Relaxed structures from a DFT study of the Σ25 (534)[11-2] symmetric tilt grain boundary in CsCl-type IrAl

They can include metastable forms and reference structures, such as a clean host or a free molecule. Learned potentials proposed many of the starting structures, and made any amorphous part.

One form of the boundary (54 Al and 54 Ir atoms), relaxed in r2SCAN:
108
Lattice="7.3328 0 0 -2.4443 8.6418 0 0 0 23.7291" pbc="T T T"
Al 3.107 0.919 0.206
Ir 5.533 5.248 0.211
Ir 1.901 3.162 0.618
Al 4.342 7.495 0.605
Ir 5.576 1.104 1.005
Al 0.682 5.423 0.992
Al 4.322 3.348 1.495
Ir -0.545 7.653 1.469
Al 0.675 1.264 1.885
Ir 3.106 5.599 1.872
Ir -0.549 3.542 2.245
Al 1.92 7.827 2.264
Ir 3.115 1.405 2.717
Al 5.541 5.769 2.788
Ir 4.367 7.994 3.146
Al 1.895 3.678 3.18
Al 5.58 1.592 3.483
Ir 0.679 5.931 3.522
Ir 4.322 3.846 3.948
Al -0.565 8.178 4.128
Ir 0.682 1.754 4.39
Al 3.129 6.056 4.529
Al -0.544 4.012 4.752
Ir 1.928 8.312 4.752
Al 3.063 1.933 5.285
Ir 5.523 6.261 5.31
Ir 1.908 4.138 5.718
Al 4.442 8.492 5.832
Ir 5.533 2.107 5.868
Al 0.627 6.465 5.962
Al 4.194 0.224 7.129
Al 0.632 2.182 7.122
Al 4.16 4.193 7.222
Ir -0.621 4.438 7.174
Ir 2.968 6.54 7.192
Ir -0.742 8.516 7.782
Ir 5.439 2.053 8.438
Al 0.552 6.314 8.422
Ir 1.834 4.066 8.636
Al 4.206 8.384 8.617
Al 2.955 1.836 8.983
Ir 5.394 6.12 9.098
Ir 1.787 8.213 9.548
Al -0.649 3.919 9.587
Ir 0.56 1.661 9.939
Al 3.015 5.948 9.852
Al -0.708 8.047 10.28
Ir 4.211 3.72 10.396
Al 5.446 1.487 10.841
Ir 0.563 5.815 10.845
Al 1.794 3.559 11.168
Ir 4.209 7.885 11.204
Ir 2.982 1.289 11.604
Al 5.415 5.633 11.575
Ir -0.644 3.394 12.075
Al 1.782 7.723 12.07
Al 0.546 1.146 12.469
Ir 2.988 5.479 12.483
Al 4.206 3.219 12.856
Ir -0.687 7.538 12.87
Ir 5.434 0.989 13.334
Al 0.567 5.294 13.359
Ir 1.783 3.043 13.736
Al 4.213 7.377 13.749
Al 2.969 0.814 14.128
Ir 5.438 5.1 14.109
Ir 1.774 7.237 14.582
Al -0.652 2.873 14.653
Ir 0.522 0.648 15.011
Al 2.994 4.964 15.045
Al -0.692 7.05 15.348
Ir 4.209 2.711 15.387
Ir 0.567 4.796 15.813
Al 5.453 0.463 15.992
Ir 4.207 6.888 16.255
Al 1.759 2.586 16.393
Ir 2.961 0.33 16.617
Al 5.432 4.63 16.617
Al 1.826 6.709 17.149
Ir -0.635 2.38 17.175
Ir 2.981 4.504 17.583
Al 0.447 0.15 17.697
Ir -0.645 6.534 17.733
Al 4.261 2.177 17.826
Ir 5.51 4.204 19.038
Al 4.256 6.46 18.987
Al 0.694 8.418 18.993
Ir 1.921 2.102 19.056
Al 0.729 4.448 19.086
Ir 5.63 0.126 19.647
Al 4.336 2.328 20.286
Ir -0.55 6.589 20.303
Al 0.682 0.258 20.482
Ir 3.055 4.576 20.5
Al 1.934 6.805 20.847
Ir -0.506 2.522 20.963
Ir 3.101 0.429 21.413
Al 5.537 4.723 21.452
Al 1.873 2.694 21.717
Ir 4.328 6.981 21.804
Al 5.596 0.595 22.144
Ir 0.678 4.922 22.261
Ir 4.326 2.826 22.709
Al -0.558 7.155 22.706
Al 3.095 5.083 23.032
Ir 0.68 0.757 23.069
Al -0.527 3.008 23.439
Ir 1.906 7.352 23.469

One form of the boundary (56 Al and 56 Ir atoms), relaxed in r2SCAN:
112
Lattice="7.3328 0 0 -2.4443 8.6418 0 0 0 24.7767" pbc="T T T"
Ir 2.556 8.595 -0.001
Al 3.78 2.206 0.429
Ir -1.127 6.525 0.426
Ir 2.528 4.464 0.815
Al 0.106 0.129 0.854
Ir 6.205 2.362 1.268
Al 1.303 6.697 1.271
Ir 2.572 0.313 1.672
Al 4.972 4.609 1.711
Al 1.345 2.539 2.069
Ir 3.766 6.878 2.09
Ir 0.058 4.749 2.493
Al 5.002 0.502 2.636
Ir 3.805 2.703 2.984
Al -1.129 7.031 3.011
Ir 0.192 0.636 3.314
Al 2.533 4.953 3.307
Ir 1.316 7.218 3.709
Al 6.152 2.816 4.033
Ir 4.966 5.119 4.239
Al 2.628 0.751 4.441
Ir 1.354 3.005 4.506
Al 3.701 7.545 4.643
Al 0.052 5.326 5.006
Al 3.686 3.292 5.567
Ir -1.156 7.489 5.576
Ir 2.445 5.481 5.701
Ir -0.238 1.288 5.862
Al 4.836 1.051 6.597
Al 1.036 3.417 6.93
Al 5.039 5.407 6.947
Ir 2.39 1.081 7.136
Ir 3.593 7.537 7.1
Al 0.986 7.28 7.218
Ir 5.953 3.161 7.774
Al -0.085 0.873 8.237
Ir 2.368 5.244 8.288
Al 3.555 2.976 8.508
Ir -1.255 7.29 8.555
Al -0.093 5.067 8.923
Ir 4.757 0.689 9.076
Ir 1.145 2.783 9.435
Al 3.589 7.108 9.503
Al 2.355 0.524 9.785
Ir 4.812 4.876 9.86
Al 6 2.623 10.234
Ir 1.132 6.937 10.32
Ir -0.098 0.389 10.727
Al 2.36 4.694 10.708
Ir 3.576 2.448 11.114
Al -1.297 6.774 11.092
Ir -0.085 4.512 11.54
Al 4.774 0.2 11.571
Al 1.132 2.278 11.962
Ir 3.584 6.605 11.976
Ir 2.332 0.047 12.387
Al 4.814 4.366 12.359
Ir 6.016 2.117 12.815
Al 1.109 6.436 12.817
Ir 2.361 4.178 13.203
Al 4.783 8.513 13.242
Al 3.586 1.945 13.66
Ir -1.317 6.28 13.656
Al -0.083 4.033 14.1
Ir 2.317 8.328 14.06
Ir 1.123 1.763 14.479
Al 3.543 6.102 14.458
Ir 4.83 3.893 14.882
Al -0.113 8.14 15.024
Al 6.017 1.611 15.4
Ir 1.084 5.938 15.373
Al 2.356 3.689 15.695
Ir 4.696 8.006 15.702
Ir 3.573 1.423 16.097
Al -1.263 5.826 16.421
Ir -0.078 3.523 16.627
Al 2.26 7.891 16.83
Ir 3.535 5.637 16.894
Al 1.188 1.097 17.032
Al 4.837 3.316 17.395
Ir 6.045 1.153 17.965
Al 1.203 5.35 17.955
Ir 2.444 3.16 18.089
Ir 5.127 7.354 18.25
Al 0.053 7.591 18.986
Al -0.15 3.235 19.336
Al 3.853 5.225 19.318
Ir 1.296 1.105 19.489
Ir 2.498 7.561 19.525
Al 3.903 1.361 19.607
Ir -1.064 5.481 20.162
Al 4.974 7.769 20.625
Ir 2.52 3.398 20.676
Ir 6.143 1.352 20.943
Al 1.334 5.666 20.896
Al 4.982 3.575 21.312
Ir 0.131 7.953 21.464
Ir 3.744 5.859 21.823
Al 1.3 1.534 21.892
Ir 0.076 3.765 22.248
Al 2.534 8.117 22.174
Al -1.111 6.019 22.623
Ir 3.757 1.705 22.708
Al 2.529 3.948 23.096
Ir 4.986 8.253 23.115
Al 6.185 1.867 23.481
Ir 1.313 6.193 23.502
Ir 4.973 4.13 23.928
Al 0.115 8.442 23.96
Ir 1.304 2.037 24.364
Al 3.757 6.363 24.35
Al 0.075 4.276 24.747

One form of the boundary (114 Al and 114 Ir atoms), relaxed in r2SCAN:
228
Lattice="9.7771 -8.6418 0 4.8885 8.6418 0 0 0 25.1132" pbc="T T T"
Al 6.672 -1.3 0.219
Ir 1.764 3.024 0.24
Ir 9.105 3.032 0.22
Al 4.237 7.342 0.213
Al 7.886 5.261 0.642
Al 10.327 -3.377 0.664
Ir 5.438 0.948 0.687
Ir 12.777 0.944 0.661
Ir 9.115 -1.124 1.03
Al 4.209 3.184 1.039
Al 6.655 -5.433 1.072
Ir 1.77 -1.122 1.076
Al 10.326 -7.522 1.524
Ir 5.433 -3.204 1.503
Ir 12.778 -3.212 1.489
Al 7.886 1.128 1.5
Ir 9.099 -5.263 1.918
Al 11.568 -0.963 1.935
Ir 6.661 3.376 1.916
Al 4.219 -0.965 1.964
Al 7.878 -3.037 2.313
Ir 2.992 1.269 2.34
Ir 10.343 1.286 2.284
Al 5.445 5.6 2.309
Ir 6.663 -0.812 2.747
Al 11.53 -5.121 2.796
Ir 14.008 -0.806 2.766
Al 9.107 3.555 2.802
Ir 10.327 -2.868 3.158
Al 5.458 1.451 3.226
Al 12.792 1.478 3.225
Ir 7.88 5.799 3.174
Al 9.097 -0.648 3.518
Ir 4.209 3.665 3.52
Ir 6.681 -4.924 3.575
Al 1.777 -0.578 3.758
Ir 10.324 -7.03 4.034
Ir 7.89 1.623 3.961
Al 12.745 -2.708 4.073
Al 5.444 -2.744 4.176
Ir 11.562 -0.44 4.412
Ir 4.238 -0.457 4.47
Al 6.726 3.852 4.517
Al 9.072 -4.777 4.577
Al 10.388 1.857 4.745
Ir 7.891 -2.537 4.812
Ir 5.456 6.116 4.801
Al 2.932 1.689 4.895
Ir 11.495 -4.622 5.266
Al 13.963 -0.231 5.34
Ir 9.089 4.015 5.307
Al 6.634 -0.278 5.354
Al 3.01 -2.341 5.695
Al 10.336 -2.346 5.703
Ir 5.507 1.964 5.712
Ir 7.928 -6.671 5.76
Ir 9.127 -0.025 5.87
Al 4.253 4.238 5.877
Ir 12.715 -2.203 6.597
Ir 5.336 -2.219 6.725
Al 10.331 -6.566 7.02
Al 7.937 -1.852 7.147
Al 4.18 0.138 7.119
Al 7.792 2.112 7.088
Ir 10.329 2.313 7.118
Ir 6.653 4.488 7.125
Al 5.511 6.859 7.12
Ir 9.216 -4.143 7.168
Al 11.612 0.099 7.171
Ir 3.117 2.497 7.175
Al 6.721 -4.252 7.781
Ir 1.838 0.038 8.261
Al 4.295 4.477 8.316
Al 3.183 -2.197 8.426
Ir 9.205 0.052 8.427
Al 10.546 -2.205 8.452
Ir 7.971 -6.531 8.551
Ir 5.579 2.103 8.567
Al 14.068 -0.089 8.911
Ir 9.207 4.205 8.889
Ir 11.625 -4.42 8.971
Al 6.742 -0.107 8.963
Ir 8.015 -2.405 9.482
Al 3.104 1.936 9.511
Al 10.46 1.979 9.52
Ir 5.589 6.261 9.502
Al 9.21 -4.639 9.725
Al 6.821 4.008 9.73
Ir 4.364 -0.306 9.808
Ir 11.686 -0.296 9.856
Al 5.554 -2.553 10.054
Al 12.876 -2.507 10.157
Ir 10.417 -6.832 10.281
Ir 8.003 1.797 10.308
Ir 6.781 -4.755 10.668
Al 1.906 -0.435 10.684
Ir 4.34 3.879 10.728
Al 9.231 -0.48 10.777
Al 7.999 -7.012 11.073
Ir 3.145 -2.688 11.081
Ir 10.468 -2.69 11.105
Al 5.566 1.625 11.054
Al 11.654 -4.921 11.472
Ir 6.776 -0.649 11.522
Ir 14.121 -0.636 11.521
Al 9.225 3.73 11.456
Al 8.005 -2.872 11.965
Ir 3.101 1.477 11.978
Ir 10.445 1.479 12.003
Al 5.582 5.779 11.977
Al 4.335 -0.791 12.316
Ir 6.787 3.547 12.348
Ir 9.219 -5.09 12.352
Al 11.682 -0.779 12.361
Al 10.429 -7.342 12.769
Ir 5.56 -3.032 12.776
Ir 12.901 -3.024 12.797
Al 7.994 1.3 12.776
Al 6.78 -5.261 13.199
Ir 1.888 -0.944 13.217
Ir 9.228 -0.948 13.244
Al 4.338 3.377 13.22
Al 10.457 -3.184 13.595
Ir 5.55 1.124 13.586
Ir 12.895 1.122 13.633
Al 8.01 5.433 13.629
Ir 1.887 3.212 14.046
Al 6.779 -1.128 14.056
Ir 9.233 3.204 14.06
Al 4.34 7.522 14.081
Ir 8.005 -3.376 14.472
Al 3.097 0.963 14.491
Al 10.447 0.965 14.52
Ir 5.566 5.263 14.474
Ir 4.323 -1.286 14.841
Al 9.221 -5.6 14.866
Ir 11.673 -1.269 14.896
Al 6.788 3.037 14.869
Ir 0.658 0.806 15.323
Ir 8.003 0.812 15.304
Al 5.559 -3.555 15.358
Al 3.136 5.121 15.353
Ir 6.786 -5.799 15.73
Ir 4.338 2.868 15.714
Al 1.873 -1.478 15.782
Al 9.207 -1.451 15.782
Ir 10.456 -3.665 16.077
Al 5.569 0.648 16.075
Ir 7.984 4.924 16.132
Al 12.888 0.578 16.314
Ir 6.776 -1.623 16.518
Al 1.921 2.708 16.63
Ir 4.342 7.03 16.591
Al 9.222 2.744 16.733
Ir 3.104 0.44 16.969
Ir 10.428 0.457 17.027
Al 7.94 -3.852 17.074
Al 5.593 4.777 17.134
Al 4.277 -1.857 17.301
Ir 9.21 -6.116 17.357
Ir 6.775 2.537 17.369
Al 11.733 -1.689 17.451
Ir 3.17 4.622 17.823
Ir 5.576 -4.015 17.864
Al 0.702 0.231 17.897
Al 8.032 0.278 17.911
Ir 9.159 -1.964 18.269
Al 4.329 2.346 18.259
Al 11.655 2.341 18.251
Ir 6.738 6.671 18.316
Al 10.412 -4.238 18.433
Ir 5.539 0.025 18.426
Ir 1.95 2.203 19.154
Ir 9.33 2.219 19.282
Al 6.873 -2.112 19.645
Al 4.334 6.566 19.576
Al 9.155 -6.859 19.676
Ir 8.012 -4.488 19.681
Ir 11.549 -2.497 19.732
Ir 4.337 -2.313 19.675
Al 3.053 -0.099 19.727
Al 10.485 -0.138 19.676
Al 6.728 1.852 19.704
Ir 5.449 4.143 19.725
Al 7.944 4.252 20.338
Ir 12.828 -0.038 20.818
Al 10.371 -4.477 20.872
Ir 5.461 -0.052 20.983
Al 4.12 2.205 21.009
Al 11.483 2.197 20.983
Ir 9.086 -2.103 21.123
Ir 6.694 6.531 21.108
Ir 5.459 -4.205 21.446
Al 0.598 0.089 21.468
Al 7.923 0.107 21.519
Ir 3.04 4.42 21.528
Ir 6.651 2.405 22.039
Ir 9.076 -6.261 22.058
Al 4.206 -1.979 22.076
Al 11.562 -1.936 22.068
Al 7.845 -4.008 22.287
Al 5.455 4.639 22.282
Ir 2.98 0.296 22.413
Ir 10.302 0.306 22.365
Al 9.112 2.553 22.611
Al 1.79 2.507 22.714
Ir 4.249 6.832 22.838
Ir 6.662 -1.797 22.864
Al 12.76 0.435 23.241
Ir 7.885 4.755 23.225
Ir 10.325 -3.879 23.285
Al 5.435 0.48 23.334
Al 9.1 -1.625 23.61
Ir 11.52 2.688 23.637
Al 6.666 7.012 23.63
Ir 4.198 2.69 23.662
Al 5.44 -3.73 24.013
Al 3.012 4.921 24.029
Ir 0.544 0.636 24.077
Ir 7.889 0.649 24.079
Al 9.083 -5.779 24.533
Ir 11.565 -1.477 24.534
Al 6.66 2.872 24.522
Ir 4.22 -1.479 24.559
Ir 7.879 -3.547 24.905
Al 2.983 0.779 24.918
Al 10.331 0.791 24.872
Ir 5.447 5.09 24.908

One form of the boundary (56 Al and 56 Ir atoms), relaxed in r2SCAN:
112
Lattice="7.3328 0 0 -2.4443 8.6418 0 0 0 24.7593" pbc="T T T"
Ir -0.535 3.607 0.198
Al 1.914 7.91 0.212
Ir 3.114 1.52 0.571
Al 5.573 5.824 0.58
Ir 4.35 8.048 1.043
Al 1.898 3.778 1.089
Ir 0.698 6.009 1.445
Al 5.573 1.677 1.466
Al -0.536 8.243 1.848
Ir 4.349 3.943 1.874
Ir 0.663 1.855 2.265
Al 3.109 6.146 2.452
Ir 1.932 8.389 2.722
Al -0.53 4.053 2.786
Al 3.125 2.012 3.017
Ir -1.756 6.298 3.058
Ir 1.873 4.255 3.615
Al 4.305 8.604 3.644
Ir 5.551 2.164 3.952
Al 0.748 6.486 4.056
Ir 1.863 0.102 4.244
Al 4.337 4.52 4.602
Ir -0.561 4.533 5.307
Al 4.18 0.126 5.37
Al 0.516 2.098 5.435
Ir 3.112 2.48 5.363
Al -1.714 6.909 5.39
Ir 2.933 6.458 5.699
Ir 5.467 1.95 6.691
Al 0.611 6.25 6.757
Ir 1.73 3.958 7.105
Al 4.177 8.371 7.084
Al 2.956 1.659 7.59
Ir 5.427 6.053 7.582
Al -0.678 3.832 7.852
Ir 1.785 8.135 7.961
Al 2.998 5.837 8.239
Ir 0.542 1.564 8.367
Al -0.696 7.983 8.625
Ir 4.209 3.624 8.805
Al 5.446 1.419 9.182
Ir 0.542 5.741 9.237
Al 1.766 3.491 9.581
Ir 4.229 7.788 9.633
Ir 2.977 1.204 10.069
Al 5.422 5.544 10.059
Al 1.78 7.626 10.441
Ir -0.675 3.332 10.468
Al 0.542 1.067 10.869
Ir 2.987 5.388 10.886
Al 4.198 3.143 11.28
Ir -0.677 7.461 11.317
Ir 5.43 0.898 11.712
Al 0.542 5.213 11.745
Ir 1.765 2.974 12.147
Al 4.228 7.296 12.165
Al 2.974 0.731 12.592
Ir 5.424 5.035 12.578
Al -0.685 2.818 12.959
Ir 1.774 7.121 12.951
Ir 0.538 0.594 13.423
Al 2.99 4.864 13.469
Ir 4.19 2.633 13.825
Al -0.684 6.965 13.845
Al 5.424 0.399 14.227
Ir 0.54 4.699 14.254
Ir 4.225 6.787 14.645
Al 1.779 2.496 14.832
Ir 2.957 0.253 15.102
Al 5.419 4.589 15.166
Ir 6.645 2.344 15.437
Al 1.764 6.63 15.397
Al 0.584 0.038 16.023
Ir 3.016 4.387 15.995
Ir -0.662 6.477 16.332
Al 4.141 2.156 16.436
Ir 3.026 8.54 16.624
Al 0.552 4.121 16.982
Ir 5.449 4.108 17.686
Ir 1.776 6.162 17.743
Al 0.709 8.516 17.749
Al 6.602 1.733 17.77
Al 4.373 6.544 17.814
Ir 1.955 2.184 18.078
Al 4.278 2.392 19.136
Ir -0.579 6.692 19.071
Al 0.712 0.271 19.464
Ir 3.159 4.684 19.485
Ir -0.538 2.589 19.962
Al 1.932 6.982 19.97
Al 5.567 4.81 20.231
Ir 3.103 0.507 20.341
Al 1.89 2.805 20.619
Ir 4.346 7.078 20.747
Al 5.585 0.659 21.005
Ir 0.68 5.018 21.185
Ir 4.346 2.901 21.617
Al -0.557 7.223 21.562
Ir 0.66 0.854 22.013
Al 3.122 5.151 21.961
Al -0.534 3.098 22.438
Ir 1.912 7.438 22.448
Al 3.109 1.016 22.82
Ir 5.563 5.31 22.847
Al 4.347 7.575 23.249
Ir 1.902 3.254 23.266
Ir 5.566 1.18 23.696
Al 0.691 5.499 23.66
Al 4.346 3.429 24.125
Ir -0.542 7.744 24.092
Al 0.66 1.346 24.544
Ir 3.124 5.668 24.526

The cleaved cell (54 Al and 54 Ir atoms), relaxed in r2SCAN:
108
Lattice="7.3328 0 0 -2.4443 8.6418 0 0 0 36.7291" pbc="T T F"
Al 1.762 4.529 6.771
Ir 2.948 2.361 7.208
Al 4.195 0.113 7.444
Ir -0.601 4.336 7.592
Al 0.5 2.112 7.731
Ir 2.888 6.489 7.948
Al 4.235 4.288 8.142
Ir 1.795 0.001 8.355
Al 0.468 6.384 8.525
Ir 5.428 1.993 8.688
Al 4.228 8.437 8.882
Ir 1.752 4.099 9.249
Ir 5.408 6.21 9.495
Al 2.972 1.859 9.569
Al -0.706 3.938 9.975
Ir 1.782 8.249 10.012
Ir 0.509 1.705 10.424
Al 2.984 6.024 10.373
Ir 4.18 3.789 10.821
Al -0.695 8.092 10.753
Al 5.417 1.534 11.178
Ir 0.537 5.859 11.234
Al 1.736 3.597 11.69
Ir 4.198 7.936 11.651
Al 5.417 5.699 11.992
Ir 2.965 1.352 12.077
Ir -0.705 3.439 12.508
Al 1.76 7.76 12.492
Al 0.511 1.197 12.922
Ir 2.97 5.522 12.938
Al 4.184 3.267 13.309
Ir -0.701 7.592 13.314
Ir 5.402 1.038 13.761
Al 0.533 5.344 13.76
Ir 1.75 3.09 14.198
Al 4.191 7.433 14.179
Ir 5.412 5.157 14.547
Al 2.948 0.86 14.582
Ir 1.749 7.283 15.019
Al -0.685 2.922 15.083
Ir 0.497 0.695 15.455
Al 2.967 5.016 15.49
Ir 4.18 2.764 15.833
Al -0.715 7.098 15.786
Ir 0.538 4.847 16.241
Al 5.428 0.512 16.412
Ir 4.187 6.936 16.697
Al 1.728 2.635 16.841
Ir 2.937 0.378 17.064
Al 5.41 4.678 17.051
Ir -0.662 2.425 17.61
Al 1.802 6.751 17.584
Ir 2.954 4.546 18.029
Al 0.42 0.195 18.139
Ir -0.667 6.577 18.17
Al 4.24 2.22 18.268
Al 4.229 6.499 19.423
Al 0.675 8.455 19.434
Ir 1.906 2.143 19.493
Ir 5.484 4.244 19.47
Al 0.704 4.478 19.571
Ir 5.614 0.166 20.076
Al 4.323 2.365 20.727
Ir -0.578 6.629 20.734
Al 0.663 0.303 20.923
Ir 3.033 4.606 20.929
Al 1.911 6.841 21.297
Ir -0.519 2.565 21.394
Ir 3.084 0.466 21.844
Al 5.526 4.755 21.886
Al 1.857 2.736 22.176
Ir 4.309 7.009 22.224
Al 5.578 0.631 22.582
Ir 0.658 4.964 22.703
Ir 4.315 2.869 23.139
Al -0.576 7.191 23.141
Ir 0.659 0.8 23.485
Al 3.075 5.115 23.475
Al -0.535 3.044 23.897
Ir 1.881 7.385 23.899
Al 3.091 0.963 24.366
Ir 5.53 5.273 24.363
Al 4.316 7.524 24.732
Ir 1.89 3.203 24.771
Ir 5.556 1.139 25.15
Al 0.669 5.465 25.222
Ir -0.576 7.71 25.602
Al 4.32 3.381 25.687
Ir 3.099 5.621 26.008
Al 0.662 1.306 26.067
Ir -0.532 3.553 26.425
Al 1.876 7.861 26.448
Ir 3.083 1.462 26.84
Al 5.556 5.775 26.881
Ir 4.335 8.017 27.205
Al 1.887 3.749 27.485
Al 5.553 1.622 27.642
Ir 0.681 5.955 27.733
Ir 4.3 3.882 28.136
Al -0.544 8.181 28.329
Ir 0.71 1.791 28.551
Al 3.048 6.069 28.667
Ir 1.915 8.37 28.855
Al -0.504 4.06 29.067
Ir 5.459 6.294 29.236
Al 3.106 1.978 29.415
Al 4.326 8.528 29.774
Ir 5.566 2.066 29.958

The cleaved cell (54 Al and 54 Ir atoms), relaxed in r2SCAN:
108
Lattice="7.3328 0 0 -2.4443 8.6418 0 0 0 36.7291" pbc="T T F"
Al 4.213 0.084 7.098
Ir -0.651 4.197 7.162
Al 0.652 2.114 7.359
Ir 2.935 6.473 7.547
Al 4.223 4.209 7.693
Ir -0.63 8.561 7.916
Al 0.514 6.253 8.082
Ir 5.466 1.967 8.244
Al 4.235 8.38 8.469
Ir 1.834 4.038 8.658
Al 3.026 1.852 8.882
Ir 5.439 6.166 9.058
Al -0.643 3.921 9.519
Ir 1.798 8.223 9.575
Al 3.008 5.976 9.916
Ir 0.572 1.642 9.954
Ir 4.225 3.72 10.347
Al -0.659 8.044 10.312
Al 5.459 1.488 10.718
Ir 0.566 5.831 10.783
Al 1.783 3.565 11.134
Ir 4.229 7.897 11.196
Al 5.441 5.644 11.527
Ir 3.002 1.317 11.589
Ir -0.655 3.391 12.029
Al 1.789 7.728 12.04
Al 0.557 1.156 12.454
Ir 3.001 5.476 12.462
Al 4.22 3.218 12.827
Ir -0.676 7.552 12.862
Ir 5.444 0.999 13.298
Al 0.566 5.301 13.291
Ir 1.785 3.057 13.709
Al 4.22 7.389 13.714
Al 2.981 0.827 14.092
Ir 5.442 5.11 14.073
Al -0.648 2.883 14.608
Ir 1.78 7.243 14.553
Ir 0.529 0.657 14.99
Al 2.997 4.974 15.016
Al -0.685 7.056 15.318
Ir 4.212 2.722 15.356
Ir 0.568 4.808 15.77
Al 5.458 0.475 15.939
Ir 4.214 6.896 16.228
Al 1.76 2.596 16.352
Ir 2.967 0.338 16.586
Al 5.438 4.636 16.577
Ir -0.632 2.391 17.138
Al 1.829 6.716 17.116
Ir 2.982 4.506 17.553
Al 0.45 0.162 17.665
Ir -0.642 6.537 17.699
Al 4.268 2.178 17.793
Ir 1.92 2.109 19.019
Ir 5.503 4.211 18.998
Al 4.25 6.47 18.955
Al 0.686 8.424 18.961
Al 0.722 4.449 19.066
Ir 5.62 0.133 19.607
Al 4.328 2.336 20.254
Ir -0.569 6.6 20.261
Al 0.67 0.274 20.451
Ir 3.044 4.584 20.45
Al 1.921 6.817 20.823
Ir -0.519 2.534 20.926
Ir 3.089 0.439 21.374
Al 5.524 4.73 21.41
Al 1.862 2.706 21.678
Ir 4.317 6.992 21.756
Al 5.585 0.609 22.116
Ir 0.664 4.934 22.209
Ir 4.311 2.842 22.669
Al -0.569 7.169 22.67
Ir 0.668 0.774 23.028
Al 3.081 5.098 22.992
Al -0.542 3.019 23.423
Ir 1.893 7.37 23.429
Al 3.098 0.932 23.906
Ir 5.524 5.256 23.88
Ir 1.89 3.178 24.283
Al 4.329 7.512 24.278
Ir 5.558 1.119 24.695
Al 0.67 5.434 24.676
Ir -0.56 7.672 25.146
Al 4.319 3.362 25.218
Ir 3.103 5.616 25.531
Al 0.663 1.284 25.6
Ir -0.554 3.548 25.95
Al 1.897 7.848 26.014
Ir 3.107 1.43 26.393
Al 5.548 5.76 26.419
Al 1.886 3.693 26.814
Ir 4.339 8.006 26.775
Al 5.571 1.64 27.212
Ir 0.672 5.94 27.152
Ir 4.316 3.884 27.679
Al -0.541 8.209 27.856
Ir 0.714 1.755 28.077
Al 3.108 6.097 28.248
Ir 1.901 8.326 28.492
Al -0.611 3.97 28.645
Ir -1.759 6.278 28.815
Al 3.102 1.927 29.039
Ir 1.809 4.192 29.184
Al 4.426 8.474 29.377
Ir 5.561 1.91 29.571
Al 0.64 6.444 29.631
